Relaxed structures from a DFT study of AlMe3 adsorbed on TiN(111), with a full layer of F in the places of the next N

They can include metastable forms and reference structures, such as a clean host or a free molecule. Learned potentials proposed many of the starting structures, and made any amorphous part.

A slab (AlC3F12H9N36O12Ti48), relaxed in r2SCAN+rVV10 with the first 48 atoms held:
121
Lattice="10.3475 0 0 -5.1737 8.9612 0 0 0 30" pbc="T T F"
O 1.725 0 5
O 6.898 0 5
O -0.862 1.494 5
O 4.311 1.494 5
O 1.725 2.987 5
O 6.898 2.987 5
O -0.862 4.481 5
O 4.311 4.481 5
O -3.449 5.974 5
O 1.725 5.974 5
O -0.862 7.468 5
O 4.311 7.468 5
Ti 3.449 0 5.95
Ti 8.623 0 5.95
Ti 0.862 1.494 5.95
Ti 6.036 1.494 5.95
Ti -1.725 2.987 5.95
Ti 3.449 2.987 5.95
Ti 0.862 4.481 5.95
Ti 6.036 4.481 5.95
Ti -1.725 5.974 5.95
Ti 3.449 5.974 5.95
Ti -4.311 7.468 5.95
Ti 0.862 7.468 5.95
N 0 0 7.17
N 5.174 0 7.17
N 2.587 1.494 7.17
N 7.761 1.494 7.17
N 0 2.987 7.17
N 5.174 2.987 7.17
N -2.587 4.481 7.17
N 2.587 4.481 7.17
N 0 5.974 7.17
N 5.174 5.974 7.17
N -2.587 7.468 7.17
N 2.587 7.468 7.17
Ti 1.725 0 8.389
Ti 6.898 0 8.389
Ti -0.862 1.494 8.389
Ti 4.311 1.494 8.389
Ti 1.725 2.987 8.389
Ti 6.898 2.987 8.389
Ti -0.862 4.481 8.389
Ti 4.311 4.481 8.389
Ti -3.449 5.974 8.389
Ti 1.725 5.974 8.389
Ti -0.862 7.468 8.389
Ti 4.311 7.468 8.389
N 3.452 0.005 9.634
N 8.63 0 9.626
N 0.86 1.494 9.617
N 6.032 1.499 9.626
N -1.722 2.991 9.637
N 3.456 2.989 9.625
N 0.861 4.485 9.625
N 6.038 4.479 9.617
N -1.72 5.974 9.625
N 3.451 5.979 9.634
N -4.315 7.475 9.624
N 0.864 7.471 9.617
Ti 0.008 0.016 10.882
Ti 2.57 1.509 10.858
Ti 7.751 1.477 10.852
Ti 0.018 2.981 10.877
Ti 5.184 3.002 10.877
Ti 2.58 4.469 10.876
Ti 7.747 4.492 10.882
Ti 0.01 5.99 10.858
Ti 5.195 5.967 10.858
Ti -2.595 7.455 10.867
Ti 2.573 7.48 10.876
Ti 0.016 8.956 10.881
N 1.724 2.985 12.032
N 6.898 5.971 12.031
N 1.723 8.96 12.035
N 1.714 0.003 12.086
N -0.85 1.488 12.097
N 4.329 1.501 12.118
N 6.888 2.996 12.098
N -0.861 4.484 12.117
N 4.317 4.474 12.09
N 1.714 5.977 12.091
N -0.852 7.463 12.091
N 4.31 7.485 12.117
Ti 8.553 0.045 13.199
Ti 0.906 1.538 13.177
Ti 6.112 1.459 13.199
Ti 8.604 2.949 13.185
Ti 3.387 3.002 13.18
Ti 0.912 4.442 13.178
Ti 6.047 4.54 13.175
Ti -1.781 6.008 13.175
Ti 3.444 5.954 13.172
Ti -4.262 7.42 13.179
Ti 0.89 7.504 13.173
Ti -1.748 8.944 13.169
F 0.014 0.004 14.327
F 2.61 1.482 14.438
F -0.012 2.991 14.423
F 5.177 2.998 14.35
F -2.577 4.481 14.398
F 0.001 5.976 14.353
F 5.152 5.99 14.437
F 2.601 7.455 14.425
F -0.027 8.96 14.397
F 2.6 4.5 14.47
F -2.577 7.489 14.471
F 7.781 1.525 14.62
H 5.197 1.583 16.63
H 3.874 8.2 16.619
H -1.201 3.757 16.664
H -0.133 0.541 16.872
Al 7.799 1.525 16.877
H 0.562 8.886 16.917
H 7.439 4.106 16.951
C 9.213 0.191 17.131
C 5.939 0.972 17.152
C 8.248 3.408 17.179
H 5.725 1.095 18.221
H 4.064 8.914 18.202
H -1.892 3.519 18.251

A slab (AlC3F12H9N36O12Ti48), relaxed in r2SCAN+rVV10 with the first 48 atoms held:
121
Lattice="10.3475 0 0 -5.1737 8.9612 0 0 0 30" pbc="T T F"
O 1.725 0 5
O 6.898 0 5
O -0.862 1.494 5
O 4.311 1.494 5
O 1.725 2.987 5
O 6.898 2.987 5
O -0.862 4.481 5
O 4.311 4.481 5
O -3.449 5.974 5
O 1.725 5.974 5
O -0.862 7.468 5
O 4.311 7.468 5
Ti 3.449 0 5.95
Ti 8.623 0 5.95
Ti 0.862 1.494 5.95
Ti 6.036 1.494 5.95
Ti -1.725 2.987 5.95
Ti 3.449 2.987 5.95
Ti 0.862 4.481 5.95
Ti 6.036 4.481 5.95
Ti -1.725 5.974 5.95
Ti 3.449 5.974 5.95
Ti -4.311 7.468 5.95
Ti 0.862 7.468 5.95
N 0 0 7.17
N 5.174 0 7.17
N 2.587 1.494 7.17
N 7.761 1.494 7.17
N 0 2.987 7.17
N 5.174 2.987 7.17
N -2.587 4.481 7.17
N 2.587 4.481 7.17
N 0 5.974 7.17
N 5.174 5.974 7.17
N -2.587 7.468 7.17
N 2.587 7.468 7.17
Ti 1.725 0 8.389
Ti 6.898 0 8.389
Ti -0.862 1.494 8.389
Ti 4.311 1.494 8.389
Ti 1.725 2.987 8.389
Ti 6.898 2.987 8.389
Ti -0.862 4.481 8.389
Ti 4.311 4.481 8.389
Ti -3.449 5.974 8.389
Ti 1.725 5.974 8.389
Ti -0.862 7.468 8.389
Ti 4.311 7.468 8.389
N 3.457 0.003 9.625
N 8.626 0.004 9.636
N 0.861 1.498 9.625
N 6.038 1.492 9.617
N -1.72 2.987 9.625
N 3.451 2.992 9.634
N 0.864 4.484 9.617
N 6.033 4.488 9.624
N -1.721 5.979 9.634
N 3.456 5.974 9.626
N 0.859 7.473 9.626
N 6.033 7.468 9.617
Ti 5.184 0.015 10.878
Ti 2.58 1.482 10.876
Ti 7.747 1.505 10.881
Ti 0.01 3.003 10.858
Ti 5.195 2.98 10.857
Ti 2.573 4.493 10.877
Ti 7.752 4.468 10.869
Ti 0.017 5.97 10.88
Ti 5.182 5.99 10.882
Ti -2.604 7.484 10.857
Ti 2.577 7.451 10.851
Ti -5.156 8.955 10.877
N 6.898 2.984 12.031
N 1.723 5.973 12.036
N -3.45 8.959 12.032
N 6.888 0.009 12.098
N -0.861 1.496 12.116
N 4.318 1.487 12.089
N 1.715 2.991 12.09
N -0.852 4.476 12.091
N 4.31 4.499 12.117
N 6.888 5.977 12.085
N -0.844 7.475 12.118
N 4.324 7.463 12.097
Ti 3.387 0.015 13.179
Ti 0.913 1.457 13.177
Ti 6.048 1.554 13.176
Ti 3.444 2.967 13.171
Ti 8.567 3.02 13.176
Ti 6.085 4.434 13.179
Ti 0.889 4.517 13.172
Ti -1.747 5.959 13.169
Ti 3.38 6.02 13.2
Ti 0.939 7.434 13.2
Ti -4.267 7.51 13.176
Ti 3.43 8.923 13.186
F 5.177 0.013 14.348
F 5.188 5.979 14.33
F 10.34 0.004 14.419
F 7.77 1.494 14.401
F 0.001 2.989 14.353
F 5.153 3.004 14.437
F 2.598 4.466 14.422
F -0.024 5.973 14.4
F -2.563 7.458 14.438
F 2.6 1.512 14.469
F -2.577 4.502 14.47
F 2.609 7.5 14.621
H 9.265 0.704 16.647
H 3.773 5.16 16.604
H 0.044 7.689 16.608
H 0.493 6.012 16.934
H 5 6.4 16.888
Al 2.637 7.504 16.876
H 7.584 1.139 16.972
C 3.978 6.097 17.129
C 0.749 7.052 17.149
C 8.361 0.399 17.179
H 8.597 0.493 18.246
H 3.978 5.844 18.198
H 0.531 7.208 18.214

A slab (AlC3F12H9N36O12Ti48), relaxed in r2SCAN+rVV10 with the first 48 atoms held:
121
Lattice="10.3475 0 0 -5.1737 8.9612 0 0 0 30" pbc="T T F"
O 1.725 0 5
O 6.898 0 5
O -0.862 1.494 5
O 4.311 1.494 5
O 1.725 2.987 5
O 6.898 2.987 5
O -0.862 4.481 5
O 4.311 4.481 5
O -3.449 5.974 5
O 1.725 5.974 5
O -0.862 7.468 5
O 4.311 7.468 5
Ti 3.449 0 5.95
Ti 8.623 0 5.95
Ti 0.862 1.494 5.95
Ti 6.036 1.494 5.95
Ti -1.725 2.987 5.95
Ti 3.449 2.987 5.95
Ti 0.862 4.481 5.95
Ti 6.036 4.481 5.95
Ti -1.725 5.974 5.95
Ti 3.449 5.974 5.95
Ti -4.311 7.468 5.95
Ti 0.862 7.468 5.95
N 0 0 7.17
N 5.174 0 7.17
N 2.587 1.494 7.17
N 7.761 1.494 7.17
N 0 2.987 7.17
N 5.174 2.987 7.17
N -2.587 4.481 7.17
N 2.587 4.481 7.17
N 0 5.974 7.17
N 5.174 5.974 7.17
N -2.587 7.468 7.17
N 2.587 7.468 7.17
Ti 1.725 0 8.389
Ti 6.898 0 8.389
Ti -0.862 1.494 8.389
Ti 4.311 1.494 8.389
Ti 1.725 2.987 8.389
Ti 6.898 2.987 8.389
Ti -0.862 4.481 8.389
Ti 4.311 4.481 8.389
Ti -3.449 5.974 8.389
Ti 1.725 5.974 8.389
Ti -0.862 7.468 8.389
Ti 4.311 7.468 8.389
N 3.456 0 9.626
N 8.626 0.004 9.634
N 0.859 1.499 9.626
N 6.034 1.495 9.617
N -1.717 2.988 9.624
N 3.452 2.991 9.636
N 0.864 4.479 9.617
N 6.034 4.485 9.625
N -1.722 5.979 9.634
N 3.454 5.976 9.626
N -4.309 7.471 9.617
N 0.861 7.474 9.625
Ti 5.183 0.016 10.877
Ti 2.577 1.477 10.853
Ti 7.743 1.508 10.859
Ti 0.011 3.002 10.882
Ti 5.191 2.981 10.881
Ti 2.572 4.493 10.876
Ti 7.752 4.467 10.867
Ti 0.023 5.967 10.859
Ti 5.184 5.991 10.86
Ti -2.6 7.479 10.88
Ti 2.58 7.456 10.877
Ti -5.156 8.955 10.875
N 6.894 2.985 12.031
N 1.723 5.971 12.033
N -3.45 8.958 12.035
N 6.888 0.003 12.089
N -0.846 1.501 12.115
N 4.325 1.489 12.098
N 1.714 2.995 12.094
N -0.852 4.473 12.088
N 4.314 4.483 12.116
N 6.89 5.982 12.089
N -0.863 7.485 12.115
N 4.321 7.462 12.094
Ti 3.384 0.046 13.195
Ti 0.936 1.456 13.196
Ti 6.081 1.533 13.178
Ti 3.424 2.953 13.184
Ti 8.556 3.006 13.177
Ti 0.884 4.536 13.18
Ti 6.095 4.451 13.175
Ti -1.729 5.945 13.167
Ti 3.392 5.998 13.178
Ti 0.908 7.422 13.18
Ti -4.29 7.511 13.176
Ti 3.432 8.948 13.171
F -0.008 2.992 14.328
F 5.177 0.001 14.351
F 10.323 0.016 14.422
F 7.785 1.484 14.439
F 5.164 3.008 14.396
F 2.611 4.473 14.426
F -0.019 5.987 14.435
F 5.176 5.978 14.354
F -2.56 7.445 14.398
F -2.572 4.499 14.471
F 2.599 7.488 14.47
F 2.603 1.517 14.619
H 1.316 3.773 16.647
H -3.917 8.235 16.635
H 5.184 1.463 16.66
Al 2.588 1.506 16.885
H 0.159 2.453 16.855
H 4.637 3.124 16.93
H -2.206 7.882 16.91
C 1.15 2.813 17.142
C 4.439 2.077 17.174
C -3.016 8.573 17.154
H 4.649 1.966 18.246
H 1.097 3.033 18.215
H -3.221 8.441 18.224

A slab (AlC3F12H9N36O12Ti48), relaxed in r2SCAN+rVV10 with the first 48 atoms held:
121
Lattice="10.3475 0 0 -5.1737 8.9612 0 0 0 30" pbc="T T F"
O 1.725 0 5
O 6.898 0 5
O -0.862 1.494 5
O 4.311 1.494 5
O 1.725 2.987 5
O 6.898 2.987 5
O -0.862 4.481 5
O 4.311 4.481 5
O -3.449 5.974 5
O 1.725 5.974 5
O -0.862 7.468 5
O 4.311 7.468 5
Ti 3.449 0 5.95
Ti 8.623 0 5.95
Ti 0.862 1.494 5.95
Ti 6.036 1.494 5.95
Ti -1.725 2.987 5.95
Ti 3.449 2.987 5.95
Ti 0.862 4.481 5.95
Ti 6.036 4.481 5.95
Ti -1.725 5.974 5.95
Ti 3.449 5.974 5.95
Ti -4.311 7.468 5.95
Ti 0.862 7.468 5.95
N 0 0 7.17
N 5.174 0 7.17
N 2.587 1.494 7.17
N 7.761 1.494 7.17
N 0 2.987 7.17
N 5.174 2.987 7.17
N -2.587 4.481 7.17
N 2.587 4.481 7.17
N 0 5.974 7.17
N 5.174 5.974 7.17
N -2.587 7.468 7.17
N 2.587 7.468 7.17
Ti 1.725 0 8.389
Ti 6.898 0 8.389
Ti -0.862 1.494 8.389
Ti 4.311 1.494 8.389
Ti 1.725 2.987 8.389
Ti 6.898 2.987 8.389
Ti -0.862 4.481 8.389
Ti 4.311 4.481 8.389
Ti -3.449 5.974 8.389
Ti 1.725 5.974 8.389
Ti -0.862 7.468 8.389
Ti 4.311 7.468 8.389
N 8.622 0.004 9.625
N 0.865 1.499 9.634
N 6.041 1.494 9.625
N -1.723 2.991 9.617
N 3.446 2.994 9.624
N 0.869 4.48 9.626
N 6.039 4.486 9.634
N -1.728 5.98 9.626
N 3.447 5.975 9.617
N -4.304 7.47 9.625
N 0.865 7.472 9.636
N -1.722 8.96 9.617
Ti 5.16 0.011 10.882
Ti 2.608 1.486 10.857
Ti 7.771 1.509 10.858
Ti -0.013 2.999 10.876
Ti 5.166 2.974 10.868
Ti -2.57 4.476 10.881
Ti 2.595 4.497 10.883
Ti -0.01 5.958 10.851
Ti 5.157 5.99 10.857
Ti -2.577 7.483 10.878
Ti 2.605 7.462 10.877
Ti 5.167 8.95 10.876
N 4.311 1.49 12.031
N -0.864 4.479 12.036
N 4.311 7.466 12.032
N 6.9 0.003 12.117
N 9.475 1.497 12.091
N 1.723 3.005 12.117
N 6.909 2.982 12.09
N 4.301 4.484 12.086
N -3.432 5.982 12.118
N 1.737 5.969 12.097
N -0.873 7.477 12.098
N -3.443 8.955 12.089
Ti 3.46 0.06 13.175
Ti 0.858 1.474 13.171
Ti 5.98 1.527 13.175
Ti 3.499 2.94 13.179
Ti -1.697 3.023 13.172
Ti 0.793 4.527 13.199
Ti 6.013 4.464 13.169
Ti -1.648 5.941 13.199
Ti 3.494 6.018 13.176
Ti 0.843 7.429 13.185
Ti 5.974 7.483 13.18
Ti 3.499 8.924 13.178
F 2.601 4.485 14.328
F -2.584 7.479 14.35
F 5.183 0.001 14.398
F 2.566 1.51 14.438
F 7.762 1.495 14.354
F 0.013 2.974 14.424
F 7.736 4.48 14.398
F 5.198 5.964 14.438
F 2.577 7.472 14.421
F 0.013 0.019 14.469
F 5.183 3.008 14.47
F 0.02 6.007 14.62
H 1.259 3.713 16.617
H -2.555 6.112 16.624
H 1.422 8.226 16.655
H -2.044 4.448 16.926
H 2.444 4.998 16.877
Al 0.044 6.016 16.882
H -0.277 8.602 16.958
C 1.437 4.66 17.133
C -1.825 5.494 17.154
C 0.523 7.892 17.179
H 1.458 4.417 18.203
H -2.043 5.628 18.222
H 0.744 8 18.249

A slab (AlC3F12H9N36O12Ti48), relaxed in rev-vdW-DF2 with the first 48 atoms held:
121
Lattice="10.362 0 0 -5.181 8.9737 0 0 0 30.042" pbc="T T F"
O 1.727 0 5.007
O 6.908 0 5.007
O -0.863 1.496 5.007
O 4.317 1.496 5.007
O 1.727 2.991 5.007
O 6.908 2.991 5.007
O -0.863 4.487 5.007
O 4.317 4.487 5.007
O -3.454 5.982 5.007
O 1.727 5.982 5.007
O -0.863 7.479 5.007
O 4.317 7.479 5.007
Ti 3.454 0 5.958
Ti 8.635 0 5.958
Ti 0.863 1.496 5.958
Ti 6.045 1.496 5.958
Ti -1.727 2.991 5.958
Ti 3.454 2.991 5.958
Ti 0.863 4.487 5.958
Ti 6.045 4.487 5.958
Ti -1.727 5.982 5.958
Ti 3.454 5.982 5.958
Ti -4.317 7.479 5.958
Ti 0.863 7.479 5.958
N 0 0 7.18
N 5.181 0 7.18
N 2.591 1.496 7.18
N 7.772 1.496 7.18
N 0 2.991 7.18
N 5.181 2.991 7.18
N -2.591 4.487 7.18
N 2.591 4.487 7.18
N 0 5.982 7.18
N 5.181 5.982 7.18
N -2.591 7.479 7.18
N 2.591 7.479 7.18
Ti 1.727 0 8.401
Ti 6.908 0 8.401
Ti -0.863 1.496 8.401
Ti 4.317 1.496 8.401
Ti 1.727 2.991 8.401
Ti 6.908 2.991 8.401
Ti -0.863 4.487 8.401
Ti 4.317 4.487 8.401
Ti -3.454 5.982 8.401
Ti 1.727 5.982 8.401
Ti -0.863 7.479 8.401
Ti 4.317 7.479 8.401
N 3.457 0.004 9.647
N 8.64 0.001 9.64
N 0.863 1.496 9.632
N 6.042 1.501 9.64
N -1.725 2.995 9.648
N 3.46 2.993 9.639
N 0.862 4.491 9.639
N 6.045 4.487 9.632
N -1.723 5.983 9.639
N 3.456 5.987 9.647
N -4.32 7.484 9.639
N 0.864 7.48 9.633
Ti 0.006 0.014 10.891
Ti 2.578 1.507 10.879
Ti 7.765 1.484 10.875
Ti 0.015 2.986 10.887
Ti 5.189 3.004 10.889
Ti 2.584 4.477 10.884
Ti 7.759 4.496 10.889
Ti 0.007 5.995 10.88
Ti 5.196 5.978 10.879
Ti -2.597 7.467 10.879
Ti 2.578 7.489 10.887
Ti 0.015 8.969 10.889
N 1.718 0.003 12.104
N 6.907 -0.001 12.061
N -0.855 1.491 12.11
N 4.327 1.502 12.13
N 1.727 2.991 12.058
N 6.9 2.997 12.111
N -0.862 4.491 12.129
N 4.323 4.481 12.105
N 1.719 5.985 12.106
N 6.908 5.981 12.057
N -0.855 7.474 12.105
N 4.318 7.49 12.13
Ti 8.582 0.027 13.205
Ti 0.893 1.534 13.194
Ti 6.095 1.466 13.204
Ti 3.403 3.009 13.197
Ti 8.622 2.966 13.198
Ti 0.906 4.456 13.197
Ti 6.059 4.531 13.193
Ti -1.775 6.009 13.195
Ti 3.446 5.963 13.192
Ti -4.274 7.441 13.197
Ti 0.885 7.51 13.192
Ti -1.745 8.956 13.191
F 0.01 0.005 14.383
F 5.164 0.001 14.443
F 5.183 3 14.397
F -2.582 4.487 14.443
F 0.002 5.986 14.399
F 2.607 1.489 14.465
F -0.008 2.997 14.459
F 2.599 4.5 14.5
F 5.167 5.994 14.465
F -2.583 7.492 14.5
F 2.6 7.469 14.459
F 7.781 1.514 14.584
H 5.216 1.776 16.77
H -1.064 3.627 16.808
H 3.669 8.13 16.776
H 5.619 0.059 17.032
H 10.135 0.374 16.989
Al 7.789 1.519 17.146
H 7.604 4.126 17.054
C 9.124 0.081 17.309
C 5.877 1.089 17.323
C 8.368 3.389 17.347
H 5.602 1.193 18.388
H -1.782 3.566 18.417
H 4.019 8.78 18.377

A slab (AlC3F12H9N36O12Ti48), relaxed in vdW-DF2 with the first 48 atoms held:
121
Lattice="10.6041 0 0 -5.3021 9.1834 0 0 0 30.744" pbc="T T F"
O 1.768 0 5.124
O 7.069 0 5.124
O -0.883 1.531 5.124
O 4.418 1.531 5.124
O 1.768 3.061 5.124
O 7.069 3.061 5.124
O -0.883 4.592 5.124
O 4.418 4.592 5.124
O -3.535 6.122 5.124
O 1.768 6.122 5.124
O -0.883 7.653 5.124
O 4.418 7.653 5.124
Ti 3.534 0 6.098
Ti 8.837 0 6.098
Ti 0.883 1.531 6.098
Ti 6.186 1.531 6.098
Ti -1.768 3.061 6.098
Ti 3.534 3.061 6.098
Ti 0.883 4.592 6.098
Ti 6.186 4.592 6.098
Ti -1.768 6.122 6.098
Ti 3.534 6.122 6.098
Ti -4.418 7.653 6.098
Ti 0.883 7.653 6.098
N 0 0 7.348
N 5.302 0 7.348
N 2.651 1.531 7.348
N 7.953 1.531 7.348
N 0 3.061 7.348
N 5.302 3.061 7.348
N -2.651 4.592 7.348
N 2.651 4.592 7.348
N 0 6.122 7.348
N 5.302 6.122 7.348
N -2.651 7.653 7.348
N 2.651 7.653 7.348
Ti 1.768 0 8.597
Ti 7.069 0 8.597
Ti -0.883 1.531 8.597
Ti 4.418 1.531 8.597
Ti 1.768 3.061 8.597
Ti 7.069 3.061 8.597
Ti -0.883 4.592 8.597
Ti 4.418 4.592 8.597
Ti -3.535 6.122 8.597
Ti 1.768 6.122 8.597
Ti -0.883 7.653 8.597
Ti 4.418 7.653 8.597
N 3.537 0.004 9.868
N 8.842 0 9.862
N 0.882 1.531 9.855
N 6.183 1.535 9.862
N -1.765 3.065 9.869
N 3.54 3.063 9.861
N 0.883 4.595 9.861
N 6.187 4.591 9.855
N -1.764 6.123 9.861
N 3.536 6.126 9.868
N -4.42 7.658 9.861
N 0.885 7.656 9.856
Ti 0.006 0.012 11.149
Ti 2.638 1.542 11.121
Ti 7.946 1.52 11.116
Ti 0.014 3.056 11.143
Ti 5.31 3.073 11.145
Ti 2.646 4.584 11.143
Ti 7.942 4.601 11.147
Ti 0.007 6.135 11.124
Ti 5.318 6.117 11.121
Ti -2.656 7.644 11.137
Ti 2.64 7.663 11.143
Ti 0.014 9.179 11.147
N 1.762 0.002 12.386
N -0.874 1.528 12.392
N 4.429 1.535 12.411
N 1.767 3.06 12.354
N 7.063 3.068 12.392
N -0.883 4.594 12.409
N 4.422 4.588 12.388
N 1.762 6.125 12.388
N 7.069 6.121 12.354
N -0.878 7.651 12.388
N 4.417 7.664 12.41
N 1.766 9.182 12.356
Ti 8.789 0.037 13.51
Ti 6.242 1.51 13.51
Ti 0.917 1.558 13.498
Ti 8.82 3.03 13.502
Ti 3.493 3.071 13.501
Ti 0.916 4.573 13.499
Ti 6.19 4.633 13.498
Ti -1.8 6.146 13.499
Ti 3.533 6.106 13.497
Ti -4.385 7.62 13.502
Ti 0.898 7.67 13.495
Ti -1.786 9.173 13.496
F 0.008 0.006 14.703
F 5.293 0.001 14.747
F 5.305 3.069 14.715
F -2.647 4.592 14.747
F 0.001 6.123 14.725
F 2.666 1.526 14.779
F -0.005 3.064 14.759
F 2.658 4.602 14.799
F 5.291 6.133 14.778
F 2.658 7.649 14.761
F -2.646 7.664 14.801
F 7.964 1.549 14.897
H 5.437 1.975 17.124
H -1.004 3.596 17.138
H 3.619 8.354 17.124
H 5.744 0.244 17.337
H 10.263 0.31 17.312
H 7.946 4.188 17.358
Al 7.987 1.578 17.526
C 9.256 0.064 17.661
C 6.041 1.242 17.671
C -1.938 3.431 17.683
H 5.742 1.324 18.724
H -1.719 3.639 18.739
H 4.049 8.956 18.715
